Relaxed structures from a DFT study of the fcc Rh(111) / 12.4 C atoms per nm² / fcc Rh(111) junction

They can include metastable forms and reference structures, such as a clean host or a free molecule. Learned potentials proposed many of the starting structures, and made any amorphous part.

The stack (C7Rh90), relaxed in r2SCAN under constraints:
97
Lattice="8.0623 0 0 -4.0312 6.9822 0 0 0 34" pbc="T T F"
Rh 0 1.552 6.5
Rh 2.687 1.552 6.5
Rh 5.375 1.552 6.5
Rh -1.344 3.879 6.5
Rh 1.344 3.879 6.5
Rh 4.031 3.879 6.5
Rh -2.687 6.206 6.5
Rh 0 6.206 6.5
Rh 2.687 6.206 6.5
Rh 1.344 0.776 8.694
Rh 4.031 0.776 8.694
Rh 6.719 0.776 8.694
Rh 0 3.103 8.694
Rh 2.687 3.103 8.694
Rh 5.375 3.103 8.694
Rh -1.344 5.431 8.694
Rh 1.344 5.431 8.694
Rh 4.031 5.431 8.694
Rh 2.691 0 10.863
Rh 5.377 0.002 10.866
Rh 8.061 0 10.86
Rh 1.341 2.326 10.862
Rh 4.034 2.325 10.866
Rh 6.715 2.328 10.865
Rh -2.685 4.651 10.86
Rh 0.001 4.653 10.869
Rh 2.689 4.656 10.868
Rh 2.689 1.548 13.044
Rh 0.009 1.552 13.049
Rh 1.343 3.877 13.05
Rh -2.682 6.207 13.034
Rh 5.383 1.558 13.085
Rh -1.349 3.881 13.074
Rh 4.04 3.873 13.058
Rh -0.006 6.209 13.056
Rh 2.693 6.212 13.061
Rh 3.998 5.401 15.245
Rh 1.32 0.773 15.278
Rh 4.097 0.757 15.291
Rh 6.708 0.786 15.291
Rh -0.071 3.069 15.283
Rh 2.716 3.112 15.283
Rh 5.392 3.083 15.3
Rh -1.321 5.397 15.272
Rh 1.348 5.485 15.279
C 2.76 1.514 16.545
C 1.273 3.913 16.502
C -2.722 6.115 16.51
Rh 5.349 0.001 17.647
Rh 6.674 2.253 17.698
Rh 3.909 6.94 17.695
Rh 1.337 2.325 17.833
Rh 4.048 2.276 17.824
Rh 5.307 4.559 17.752
Rh -0.075 4.666 17.767
Rh 2.624 4.695 17.779
Rh -1.416 6.973 17.876
C 0.14 6.269 19.048
C -0.001 1.391 19.052
C -1.37 3.792 19.057
C 3.842 3.851 19.088
Rh 1.346 0.697 20.343
Rh 6.674 0.688 20.299
Rh 4.016 0.755 20.35
Rh 0 3.035 20.334
Rh 5.331 3.03 20.327
Rh -1.355 5.393 20.32
Rh 1.368 5.369 20.332
Rh 3.999 5.411 20.324
Rh 2.624 3.018 20.381
Rh -0.017 1.486 22.591
Rh 2.673 1.485 22.589
Rh 5.37 1.49 22.568
Rh -1.36 3.815 22.597
Rh 1.325 3.825 22.582
Rh 4.017 3.822 22.595
Rh -2.701 6.135 22.567
Rh -0.011 6.142 22.59
Rh 2.674 6.147 22.564
Rh 1.329 2.266 24.735
Rh 4.016 2.266 24.735
Rh 6.704 2.266 24.735
Rh -0.015 4.593 24.735
Rh 2.673 4.593 24.735
Rh 5.36 4.593 24.735
Rh -1.358 6.921 24.735
Rh 1.329 6.921 24.735
Rh 4.016 6.921 24.735
Rh 1.329 0.714 26.929
Rh 4.016 0.714 26.929
Rh 6.704 0.714 26.929
Rh -0.015 3.042 26.929
Rh 2.673 3.042 26.929
Rh 5.36 3.042 26.929
Rh -1.358 5.369 26.929
Rh 1.329 5.369 26.929
Rh 4.016 5.369 26.929

The stack (C7Rh90), relaxed in r2SCAN under constraints:
97
Lattice="8.0623 0 0 -4.0312 6.9822 0 0 0 34" pbc="T T F"
Rh 0 1.552 6.5
Rh 2.687 1.552 6.5
Rh 5.375 1.552 6.5
Rh -1.344 3.879 6.5
Rh 1.344 3.879 6.5
Rh 4.031 3.879 6.5
Rh -2.687 6.206 6.5
Rh 0 6.206 6.5
Rh 2.687 6.206 6.5
Rh 1.344 0.776 8.694
Rh 4.031 0.776 8.694
Rh 6.719 0.776 8.694
Rh 0 3.103 8.694
Rh 2.687 3.103 8.694
Rh 5.375 3.103 8.694
Rh -1.344 5.431 8.694
Rh 1.344 5.431 8.694
Rh 4.031 5.431 8.694
Rh 1.344 2.331 10.84
Rh -1.343 6.978 10.844
Rh 1.344 6.98 10.847
Rh 4.031 2.327 10.868
Rh 6.716 2.329 10.869
Rh 0.001 4.656 10.878
Rh 2.687 4.654 10.874
Rh 5.374 4.653 10.871
Rh 4.032 6.978 10.873
Rh 0.004 1.554 13.033
Rh 2.676 1.551 13.038
Rh 5.371 1.549 13.055
Rh -1.337 3.873 13.078
Rh 1.34 3.871 13.071
Rh 4.031 3.871 13.065
Rh -2.687 6.21 13.065
Rh 0 6.214 13.051
Rh 2.69 6.213 13.059
Rh 1.386 0.769 15.254
Rh 4.007 0.801 15.29
Rh 6.711 0.789 15.296
Rh 0.008 3.13 15.301
Rh 2.687 3.081 15.298
Rh 5.389 3.115 15.3
Rh -1.343 5.435 15.298
Rh 1.332 5.439 15.326
Rh 4.043 5.403 15.334
C 0.077 1.575 16.544
C 5.289 0.09 16.673
C -2.595 4.624 16.679
C 2.649 4.567 16.672
Rh 1.327 0.813 17.969
Rh 3.955 0.787 17.999
Rh 6.72 0.832 17.984
Rh 2.629 3.085 18.018
Rh 5.421 3.103 18.016
Rh 4.031 5.376 18.038
Rh -1.37 5.499 18.017
Rh 1.346 5.472 18.021
Rh -0.009 3.102 18.057
C 0.012 0.009 19.291
C 4.039 2.362 19.277
C -0.042 4.701 19.301
Rh -0.004 1.596 20.508
Rh 2.661 1.564 20.494
Rh 5.403 1.562 20.504
Rh -1.377 3.875 20.527
Rh 1.361 3.889 20.51
Rh 4.024 3.932 20.529
Rh -2.659 6.213 20.513
Rh 2.66 6.21 20.518
Rh -0.006 6.267 20.512
Rh 2.683 0.021 22.733
Rh 5.374 0.019 22.738
Rh -1.346 2.343 22.737
Rh 1.341 2.344 22.73
Rh -2.688 4.671 22.739
Rh 2.679 4.669 22.735
Rh -0.003 0.017 22.761
Rh 4.028 2.343 22.758
Rh -0.003 4.676 22.761
Rh 1.34 0.794 24.903
Rh 4.027 0.794 24.903
Rh 6.715 0.794 24.903
Rh -0.004 3.122 24.903
Rh 2.684 3.122 24.903
Rh 5.371 3.122 24.903
Rh -1.348 5.449 24.903
Rh 1.34 5.449 24.903
Rh 4.027 5.449 24.903
Rh -0.004 1.57 27.098
Rh 2.684 1.57 27.098
Rh 5.371 1.57 27.098
Rh -1.348 3.897 27.098
Rh 1.34 3.897 27.098
Rh 4.027 3.897 27.098
Rh -2.691 6.225 27.098
Rh -0.004 6.225 27.098
Rh 2.684 6.225 27.098

The stack (C7Rh90), relaxed in r2SCAN under constraints:
97
Lattice="8.0623 0 0 -4.0312 6.9822 0 0 0 34" pbc="T T F"
Rh 0 1.552 6.5
Rh 2.687 1.552 6.5
Rh 5.375 1.552 6.5
Rh -1.344 3.879 6.5
Rh 1.344 3.879 6.5
Rh 4.031 3.879 6.5
Rh -2.687 6.206 6.5
Rh 0 6.206 6.5
Rh 2.687 6.206 6.5
Rh 1.344 0.776 8.694
Rh 4.031 0.776 8.694
Rh 6.719 0.776 8.694
Rh 0 3.103 8.694
Rh 2.687 3.103 8.694
Rh 5.375 3.103 8.694
Rh -1.344 5.431 8.694
Rh 1.344 5.431 8.694
Rh 4.031 5.431 8.694
Rh 2.687 0 10.849
Rh -1.344 2.327 10.848
Rh 1.343 2.328 10.84
Rh -2.688 4.654 10.843
Rh 1.345 6.98 10.838
Rh 4.03 2.326 10.865
Rh 2.689 4.65 10.851
Rh -0.002 4.653 10.859
Rh 4.031 6.981 10.862
Rh -0.03 1.536 13.069
Rh 2.718 1.541 13.076
Rh 5.375 1.588 13.073
Rh -1.31 3.857 13.08
Rh 1.341 3.926 13.079
Rh 4.003 3.856 13.09
Rh -2.69 6.242 13.08
Rh -0.037 6.185 13.067
Rh 2.726 6.184 13.069
C 1.338 2.36 14.313
C -2.68 4.649 14.32
C 1.341 6.961 14.292
Rh 6.776 0.729 15.539
Rh 1.315 0.757 15.526
Rh 4.049 0.845 15.541
Rh -0.005 3.142 15.597
Rh 2.722 3.092 15.595
Rh 5.346 3.087 15.603
Rh -1.294 5.427 15.552
Rh 1.31 5.402 15.58
Rh 4.035 5.463 15.586
C 2.697 0.091 16.785
C 6.72 2.203 16.823
C 2.684 4.673 16.885
Rh -2.736 6.237 18.016
Rh 0.04 6.232 18.02
Rh 0.03 1.549 18.118
Rh 5.342 1.55 18.119
Rh 2.687 1.611 18.094
Rh -1.352 3.861 18.053
Rh 1.329 3.859 18.112
Rh 4.038 3.859 18.115
Rh 2.684 6.247 18.131
C -1.348 5.508 19.273
Rh 5.393 0.037 20.393
Rh 8.038 0.039 20.377
Rh 2.688 0.107 20.433
Rh 6.717 2.318 20.401
Rh 1.335 2.357 20.396
Rh 4.038 2.36 20.383
Rh 0.053 4.639 20.42
Rh 5.325 4.644 20.426
Rh 2.687 4.692 20.395
Rh 0.003 1.58 22.606
Rh 2.686 1.603 22.644
Rh 5.366 1.583 22.606
Rh -1.346 3.908 22.626
Rh 1.349 3.908 22.633
Rh 4.019 3.906 22.633
Rh -2.695 6.242 22.629
Rh 0.002 6.24 22.629
Rh 2.687 6.234 22.608
Rh 1.341 0.806 24.783
Rh 4.029 0.806 24.783
Rh 6.716 0.806 24.783
Rh -0.003 3.134 24.783
Rh 2.685 3.134 24.783
Rh 5.372 3.134 24.783
Rh -1.346 5.461 24.783
Rh 1.341 5.461 24.783
Rh 4.029 5.461 24.783
Rh -0.003 0.031 26.978
Rh 2.685 0.031 26.978
Rh 5.372 0.031 26.978
Rh -1.346 2.358 26.978
Rh 1.341 2.358 26.978
Rh 4.029 2.358 26.978
Rh -2.69 4.685 26.978
Rh -0.003 4.685 26.978
Rh 2.685 4.685 26.978

The stack (C7Rh89), relaxed in r2SCAN under constraints:
96
Lattice="8.0623 0 0 -4.0312 6.9822 0 0 0 34" pbc="T T F"
Rh 0 1.552 6.5
Rh 2.687 1.552 6.5
Rh 5.375 1.552 6.5
Rh -1.344 3.879 6.5
Rh 1.344 3.879 6.5
Rh 4.031 3.879 6.5
Rh -2.687 6.206 6.5
Rh 0 6.206 6.5
Rh 2.687 6.206 6.5
Rh 1.344 0.776 8.694
Rh 4.031 0.776 8.694
Rh 6.719 0.776 8.694
Rh 0 3.103 8.694
Rh 2.687 3.103 8.694
Rh 5.375 3.103 8.694
Rh -1.344 5.431 8.694
Rh 1.344 5.431 8.694
Rh 4.031 5.431 8.694
Rh 1.344 2.325 10.862
Rh 4.031 2.327 10.866
Rh 6.717 2.327 10.864
Rh -0.001 4.652 10.859
Rh 2.689 4.653 10.865
Rh 5.374 4.65 10.866
Rh -1.343 6.981 10.863
Rh 1.345 6.981 10.863
Rh 4.03 6.979 10.863
Rh 1.338 3.877 13.041
Rh -2.68 6.201 13.039
Rh 0.003 1.562 13.058
Rh 2.69 1.552 13.051
Rh 5.371 1.556 13.054
Rh -1.338 3.879 13.072
Rh 4.035 3.867 13.078
Rh -0.009 6.208 13.058
Rh 2.688 6.205 13.054
Rh 1.317 0.766 15.288
Rh 4.051 0.766 15.332
Rh 6.755 0.752 15.274
Rh -0.031 3.098 15.298
Rh 2.716 3.119 15.325
Rh 5.384 3.136 15.337
Rh -1.327 5.394 15.298
Rh 3.995 5.409 15.278
Rh 1.346 5.472 15.265
C 2.671 1.533 16.529
C 5.482 1.562 16.523
C 1.291 3.973 16.55
C -2.721 6.069 16.567
Rh 2.665 0.039 17.82
Rh 5.384 0.063 17.813
Rh 6.682 2.38 17.816
Rh 5.357 4.54 17.828
Rh -0.061 4.645 17.819
Rh 2.694 4.722 17.795
Rh 3.982 6.97 17.764
Rh 1.455 2.389 17.855
C 0.014 1.53 19.034
C 3.971 3.887 19.056
C 0.016 6.221 19.06
Rh 5.38 3.059 20.227
Rh 1.374 0.728 20.284
Rh 6.686 0.737 20.269
Rh 4.032 0.805 20.285
Rh 2.658 3.05 20.254
Rh -0.008 3.113 20.273
Rh -1.375 5.389 20.275
Rh 1.372 5.393 20.282
Rh 4.021 5.448 20.279
Rh -0.003 1.529 22.513
Rh 2.684 1.528 22.487
Rh 5.377 1.532 22.493
Rh 4.029 3.849 22.507
Rh -1.348 3.851 22.492
Rh 1.337 3.854 22.504
Rh -2.688 6.174 22.502
Rh -0.007 6.178 22.523
Rh 2.679 6.18 22.488
Rh 1.34 2.304 24.658
Rh 4.027 2.304 24.658
Rh 6.715 2.304 24.658
Rh -0.004 4.632 24.658
Rh 2.684 4.632 24.658
Rh 5.371 4.632 24.658
Rh -1.347 6.959 24.658
Rh 1.34 6.959 24.658
Rh 4.027 6.959 24.658
Rh 1.34 0.753 26.853
Rh 4.027 0.753 26.853
Rh 6.715 0.753 26.853
Rh -0.004 3.08 26.853
Rh 2.684 3.08 26.853
Rh 5.371 3.08 26.853
Rh -1.347 5.407 26.853
Rh 1.34 5.407 26.853
Rh 4.027 5.407 26.853

One of the parted halves (C4Rh54), relaxed in r2SCAN with the first 18 atoms held:
58
Lattice="8.0623 0 0 -4.0312 6.9822 0 0 0 34" pbc="T T F"
Rh 0 1.552 6.5
Rh 2.687 1.552 6.5
Rh 5.375 1.552 6.5
Rh -1.344 3.879 6.5
Rh 1.344 3.879 6.5
Rh 4.031 3.879 6.5
Rh -2.687 6.206 6.5
Rh 0 6.206 6.5
Rh 2.687 6.206 6.5
Rh 1.344 0.776 8.694
Rh 4.031 0.776 8.694
Rh 6.719 0.776 8.694
Rh 0 3.103 8.694
Rh 2.687 3.103 8.694
Rh 5.375 3.103 8.694
Rh -1.344 5.431 8.694
Rh 1.344 5.431 8.694
Rh 4.031 5.431 8.694
Rh 2.689 0.003 10.862
Rh 5.37 0 10.868
Rh 1.346 2.325 10.868
Rh 4.029 2.323 10.867
Rh 6.717 2.321 10.865
Rh -2.688 4.655 10.86
Rh 0.005 4.655 10.862
Rh 2.682 4.655 10.866
Rh 4.028 6.979 10.869
Rh -1.344 3.879 13.041
Rh 4.039 3.883 13.039
Rh 2.686 1.549 13.088
Rh -0.01 1.56 13.056
Rh 5.38 1.554 13.09
Rh 1.343 3.882 13.082
Rh -2.697 6.21 13.059
Rh 0.004 6.202 13.059
Rh 2.695 6.208 13.082
Rh 2.692 3.105 15.247
Rh 4.022 5.434 15.248
Rh -1.342 5.507 15.22
Rh 6.714 0.746 15.254
Rh 1.326 0.785 15.266
Rh 4.026 0.779 15.274
Rh 0.057 3.081 15.27
Rh 5.338 3.076 15.25
Rh 1.364 5.435 15.25
C -1.314 3.94 16.486
Rh 2.702 4.71 17.445
Rh 4.072 2.272 17.503
Rh 5.305 4.665 17.594
Rh -1.363 6.94 17.556
Rh 4.041 6.92 17.556
Rh 1.323 6.953 17.575
Rh 1.346 2.284 17.67
Rh 6.657 2.264 17.663
Rh 0.059 4.64 17.748
C 2.823 3.196 18.513
C -0.041 1.447 18.672
C -0.066 6.283 18.698

One of the parted halves (C3Rh36), relaxed in r2SCAN with the first 18 atoms held:
39
Lattice="8.0623 0 0 -4.0312 6.9822 0 0 0 34" pbc="T T F"
Rh -0.001 0 24.74
Rh 2.687 0 24.74
Rh 5.374 0 24.74
Rh -1.344 2.327 24.74
Rh 1.343 2.327 24.74
Rh 4.03 2.327 24.74
Rh -2.688 4.655 24.74
Rh -0.001 4.655 24.74
Rh 2.687 4.655 24.74
Rh 1.343 0.776 26.934
Rh 4.03 0.776 26.934
Rh 6.718 0.776 26.934
Rh -0.001 3.103 26.934
Rh 2.687 3.103 26.934
Rh 5.374 3.103 26.934
Rh -1.344 5.43 26.934
Rh 1.343 5.43 26.934
Rh 4.03 5.43 26.934
C 0 1.556 19.347
C 4.031 3.883 19.346
C 0 6.21 19.347
Rh 1.376 0.757 20.341
Rh 4.031 0.819 20.337
Rh 6.685 0.757 20.341
Rh 0 3.147 20.337
Rh 2.654 3.085 20.341
Rh 5.408 3.085 20.341
Rh -1.377 5.412 20.341
Rh 1.377 5.412 20.341
Rh 4.031 5.474 20.337
Rh 5.374 1.55 22.569
Rh -0.001 1.552 22.615
Rh 2.687 1.55 22.569
Rh -1.344 3.877 22.568
Rh 1.343 3.877 22.569
Rh 4.031 3.879 22.615
Rh -2.688 6.205 22.568
Rh -0.001 6.207 22.615
Rh 2.687 6.205 22.568

One of the parted halves (C2Rh45), relaxed in r2SCAN with the first 18 atoms held:
47
Lattice="8.0623 0 0 -4.0312 6.9822 0 0 0 34" pbc="T T F"
Rh 0 1.552 6.5
Rh 2.687 1.552 6.5
Rh 5.375 1.552 6.5
Rh -1.344 3.879 6.5
Rh 1.344 3.879 6.5
Rh 4.031 3.879 6.5
Rh -2.687 6.206 6.5
Rh 0 6.206 6.5
Rh 2.687 6.206 6.5
Rh 1.344 0.776 8.694
Rh 4.031 0.776 8.694
Rh 6.719 0.776 8.694
Rh 0 3.103 8.694
Rh 2.687 3.103 8.694
Rh 5.375 3.103 8.694
Rh -1.344 5.431 8.694
Rh 1.344 5.431 8.694
Rh 4.031 5.431 8.694
Rh 0 0.001 10.876
Rh 2.691 0.001 10.876
Rh -1.341 2.327 10.864
Rh 1.345 2.334 10.866
Rh 4.032 2.327 10.864
Rh 0.007 4.651 10.869
Rh 2.683 4.651 10.869
Rh 5.376 4.65 10.876
Rh 1.345 6.981 10.863
Rh 5.377 1.553 13.04
Rh -2.685 6.208 13.037
Rh -0.003 1.547 13.069
Rh 2.696 1.547 13.069
Rh -1.348 3.877 13.069
Rh 1.346 3.879 13.062
Rh 4.041 3.877 13.069
Rh 0.002 6.216 13.069
Rh 2.691 6.216 13.07
Rh 0.041 3.127 15.227
Rh 2.654 3.127 15.226
Rh 1.347 5.389 15.227
Rh 1.347 0.842 15.306
Rh 3.998 0.757 15.277
Rh 6.759 0.757 15.278
Rh 5.379 3.147 15.279
Rh -1.282 5.4 15.306
Rh 3.977 5.4 15.306
C 5.379 1.553 16.262
C -2.683 6.207 16.277

One of the parted halves (C5Rh45), relaxed in r2SCAN with the first 18 atoms held:
50
Lattice="8.0623 0 0 -4.0312 6.9822 0 0 0 34" pbc="T T F"
Rh -0.001 0 24.74
Rh 2.687 0 24.74
Rh 5.374 0 24.74
Rh -1.344 2.327 24.74
Rh 1.343 2.327 24.74
Rh 4.03 2.327 24.74
Rh -2.688 4.655 24.74
Rh -0.001 4.655 24.74
Rh 2.687 4.655 24.74
Rh 1.343 0.776 26.934
Rh 4.03 0.776 26.934
Rh 6.718 0.776 26.934
Rh -0.001 3.103 26.934
Rh 2.687 3.103 26.934
Rh 5.374 3.103 26.934
Rh -1.344 5.43 26.934
Rh 1.343 5.43 26.934
Rh 4.03 5.43 26.934
C 2.693 1.55 16.832
C 2.69 6.208 16.799
Rh 5.42 0.073 17.867
Rh 4.084 2.312 17.864
Rh -1.366 2.384 17.936
Rh 1.339 2.375 17.865
Rh -0.03 4.603 17.94
Rh -2.621 4.65 17.941
Rh 2.607 4.653 17.863
Rh -3.984 6.91 17.863
Rh -1.378 6.948 17.864
C -0.045 1.521 19.103
C 4.031 3.935 19.105
C 0.051 6.18 19.107
Rh 0.001 3.136 20.348
Rh 1.369 0.762 20.36
Rh 4.031 0.808 20.357
Rh 6.674 0.756 20.378
Rh 2.662 3.089 20.357
Rh 5.401 3.086 20.352
Rh -1.372 5.418 20.352
Rh 1.385 5.403 20.38
Rh 4.036 5.482 20.377
Rh 0.002 1.554 22.596
Rh 2.686 1.55 22.581
Rh 5.371 1.562 22.574
Rh -1.345 3.878 22.585
Rh 1.336 3.868 22.572
Rh 4.032 3.875 22.596
Rh -2.675 6.203 22.573
Rh -0.005 6.207 22.596
Rh 2.686 6.205 22.578

One of the parted halves (C3Rh45), relaxed in r2SCAN with the first 18 atoms held:
48
Lattice="8.0623 0 0 -4.0312 6.9822 0 0 0 34" pbc="T T F"
Rh 0 1.552 6.5
Rh 2.687 1.552 6.5
Rh 5.375 1.552 6.5
Rh -1.344 3.879 6.5
Rh 1.344 3.879 6.5
Rh 4.031 3.879 6.5
Rh -2.687 6.206 6.5
Rh 0 6.206 6.5
Rh 2.687 6.206 6.5
Rh 1.344 0.776 8.694
Rh 4.031 0.776 8.694
Rh 6.719 0.776 8.694
Rh 0 3.103 8.694
Rh 2.687 3.103 8.694
Rh 5.375 3.103 8.694
Rh -1.344 5.431 8.694
Rh 1.344 5.431 8.694
Rh 4.031 5.431 8.694
Rh 5.376 0.001 10.863
Rh 1.344 2.329 10.863
Rh 4.035 2.324 10.865
Rh 6.716 2.324 10.865
Rh -2.687 4.656 10.863
Rh 0.004 4.652 10.865
Rh 2.685 4.652 10.864
Rh -4.028 6.979 10.865
Rh -1.346 6.979 10.865
Rh 5.376 1.551 13.038
Rh 1.345 3.878 13.038
Rh -2.686 6.206 13.038
Rh 0.001 1.55 13.069
Rh 2.689 1.55 13.07
Rh -1.343 3.877 13.07
Rh 4.033 3.877 13.069
Rh 0.001 6.205 13.07
Rh 2.689 6.205 13.07
Rh 1.345 0.811 15.294
Rh 4.002 0.756 15.292
Rh 6.751 0.756 15.292
Rh -0.029 3.083 15.291
Rh 2.72 3.083 15.291
Rh 5.376 3.139 15.295
Rh -1.311 5.411 15.292
Rh 4.002 5.411 15.292
Rh 1.345 5.466 15.294
C 5.376 1.55 16.299
C 1.345 3.877 16.298
C -2.686 6.205 16.299

One of the parted halves (C4Rh45), relaxed in r2SCAN with the first 18 atoms held:
49
Lattice="8.0623 0 0 -4.0312 6.9822 0 0 0 34" pbc="T T F"
Rh -0.001 0 24.74
Rh 2.687 0 24.74
Rh 5.374 0 24.74
Rh -1.344 2.327 24.74
Rh 1.343 2.327 24.74
Rh 4.03 2.327 24.74
Rh -2.688 4.655 24.74
Rh -0.001 4.655 24.74
Rh 2.687 4.655 24.74
Rh 1.343 0.776 26.934
Rh 4.03 0.776 26.934
Rh 6.718 0.776 26.934
Rh -0.001 3.103 26.934
Rh 2.687 3.103 26.934
Rh 5.374 3.103 26.934
Rh -1.344 5.43 26.934
Rh 1.343 5.43 26.934
Rh 4.03 5.43 26.934
C 2.722 1.648 16.97
C -1.437 3.856 16.971
C 2.758 6.13 16.971
Rh 2.609 0.01 17.943
Rh 0.034 4.579 17.946
Rh 5.431 0.061 17.954
Rh -1.334 2.329 18.098
Rh 1.35 2.319 18.102
Rh 4.045 2.352 18.069
Rh 2.711 4.629 18.068
Rh 5.351 4.647 18.071
Rh 4.027 6.981 18.1
C -0.001 6.207 19.128
Rh 1.322 0.787 20.383
Rh 4.04 0.832 20.377
Rh 6.741 0.791 20.383
Rh 0.003 3.081 20.384
Rh 2.687 3.09 20.376
Rh 5.391 3.11 20.376
Rh -1.396 5.411 20.379
Rh 1.39 5.396 20.379
Rh 4.02 5.441 20.375
Rh 2.689 1.54 22.593
Rh 0 1.551 22.568
Rh 5.379 1.55 22.561
Rh -1.336 3.885 22.594
Rh 1.343 3.875 22.56
Rh 4.032 3.879 22.55
Rh -2.689 6.21 22.561
Rh -0.001 6.206 22.59
Rh 2.677 6.21 22.593

One of the parted halves (C4Rh54), relaxed in r2SCAN with the first 18 atoms held:
58
Lattice="8.0623 0 0 -4.0312 6.9822 0 0 0 34" pbc="T T F"
Rh 0 1.552 6.5
Rh 2.687 1.552 6.5
Rh 5.375 1.552 6.5
Rh -1.344 3.879 6.5
Rh 1.344 3.879 6.5
Rh 4.031 3.879 6.5
Rh -2.687 6.206 6.5
Rh 0 6.206 6.5
Rh 2.687 6.206 6.5
Rh 1.344 0.776 8.694
Rh 4.031 0.776 8.694
Rh 6.719 0.776 8.694
Rh 0 3.103 8.694
Rh 2.687 3.103 8.694
Rh 5.375 3.103 8.694
Rh -1.344 5.431 8.694
Rh 1.344 5.431 8.694
Rh 4.031 5.431 8.694
Rh 6.718 2.327 10.83
Rh 8.06 0 10.869
Rh 1.347 2.329 10.87
Rh 4.028 2.329 10.866
Rh 0.004 4.656 10.869
Rh 2.689 4.656 10.866
Rh 5.374 4.653 10.87
Rh -1.346 6.98 10.871
Rh 1.344 6.98 10.866
Rh -0.012 1.56 13.047
Rh 5.389 1.562 13.036
Rh -1.344 3.869 13.048
Rh 2.692 1.557 13.073
Rh 1.335 3.877 13.078
Rh 4.032 3.874 13.082
Rh -2.692 6.207 13.062
Rh 0.005 6.212 13.071
Rh 2.68 6.214 13.084
Rh 0.006 3.111 15.231
Rh 1.306 0.792 15.29
Rh 4.051 0.79 15.306
Rh 6.72 0.785 15.266
Rh 2.688 3.13 15.293
Rh 5.381 3.104 15.266
Rh -1.351 5.396 15.291
Rh 1.366 5.421 15.294
Rh 4.006 5.42 15.256
C -1.36 6.976 16.425
Rh 0.009 0.049 17.52
Rh -1.341 2.333 17.489
Rh 1.415 2.282 17.539
Rh -2.644 4.643 17.518
Rh 2.655 4.638 17.535
Rh -0.007 4.747 17.54
Rh 5.441 0.006 17.559
Rh 4.065 2.385 17.559
Rh -1.394 6.958 18.287
C 0.064 3.146 18.47
C 4.052 5.447 18.518
C 4.302 0.934 18.678

One of the parted halves (C3Rh36), relaxed in r2SCAN with the first 18 atoms held:
39
Lattice="8.0623 0 0 -4.0312 6.9822 0 0 0 34" pbc="T T F"
Rh -0.001 0 24.74
Rh 2.687 0 24.74
Rh 5.374 0 24.74
Rh -1.344 2.327 24.74
Rh 1.343 2.327 24.74
Rh 4.03 2.327 24.74
Rh -2.688 4.655 24.74
Rh -0.001 4.655 24.74
Rh 2.687 4.655 24.74
Rh 1.343 0.776 26.934
Rh 4.03 0.776 26.934
Rh 6.718 0.776 26.934
Rh -0.001 3.103 26.934
Rh 2.687 3.103 26.934
Rh 5.374 3.103 26.934
Rh -1.344 5.43 26.934
Rh 1.343 5.43 26.934
Rh 4.03 5.43 26.934
C 5.374 1.557 19.347
C 1.344 3.884 19.346
C -2.688 6.211 19.347
Rh 1.343 0.821 20.337
Rh 3.997 0.759 20.341
Rh 6.751 0.759 20.341
Rh -0.034 3.086 20.341
Rh 2.72 3.086 20.341
Rh 5.375 3.148 20.337
Rh -1.311 5.413 20.341
Rh 3.997 5.413 20.341
Rh 1.343 5.475 20.337
Rh -0.001 1.551 22.568
Rh 2.687 1.551 22.568
Rh 5.374 1.553 22.615
Rh -1.344 3.878 22.568
Rh 1.343 3.88 22.615
Rh 4.031 3.878 22.568
Rh -2.688 6.208 22.615
Rh 0 6.206 22.568
Rh 2.687 6.206 22.568

One of the parted halves (C5Rh54), relaxed in r2SCAN with the first 18 atoms held:
59
Lattice="8.0623 0 0 -4.0312 6.9822 0 0 0 34" pbc="T T F"
Rh 0 1.552 6.5
Rh 2.687 1.552 6.5
Rh 5.375 1.552 6.5
Rh -1.344 3.879 6.5
Rh 1.344 3.879 6.5
Rh 4.031 3.879 6.5
Rh -2.687 6.206 6.5
Rh 0 6.206 6.5
Rh 2.687 6.206 6.5
Rh 1.344 0.776 8.694
Rh 4.031 0.776 8.694
Rh 6.719 0.776 8.694
Rh 0 3.103 8.694
Rh 2.687 3.103 8.694
Rh 5.375 3.103 8.694
Rh -1.344 5.431 8.694
Rh 1.344 5.431 8.694
Rh 4.031 5.431 8.694
Rh 1.346 2.325 10.863
Rh 4.031 2.321 10.865
Rh 6.718 2.327 10.863
Rh -2.683 4.653 10.863
Rh 0 4.656 10.866
Rh 2.684 4.655 10.864
Rh -1.341 6.979 10.867
Rh 1.341 6.977 10.867
Rh 4.031 6.978 10.863
Rh 5.378 1.554 13.047
Rh 1.345 3.874 13.048
Rh -2.692 6.206 13.049
Rh 0 1.549 13.058
Rh 2.683 1.56 13.069
Rh -1.351 3.868 13.069
Rh 4.031 3.877 13.054
Rh 0 6.204 13.068
Rh 2.699 6.203 13.069
Rh 1.345 0.804 15.276
Rh 3.984 0.753 15.256
Rh 6.745 0.757 15.275
Rh -0.026 3.085 15.275
Rh 2.714 3.082 15.281
Rh 5.378 3.133 15.282
Rh -1.302 5.396 15.256
Rh 4.003 5.414 15.281
Rh 1.35 5.478 15.257
C 5.33 1.522 16.527
C 1.343 3.928 16.529
C -2.637 6.18 16.528
Rh 4.008 2.381 17.697
Rh 2.75 4.647 17.695
Rh 5.341 4.603 17.694
Rh 2.731 0.069 17.772
Rh 1.394 2.306 17.771
Rh -1.35 2.374 17.771
Rh -0.082 4.652 17.768
Rh 1.387 6.909 17.769
Rh 3.993 6.95 17.768
C 0.002 1.549 18.807
C 0.004 6.203 18.838
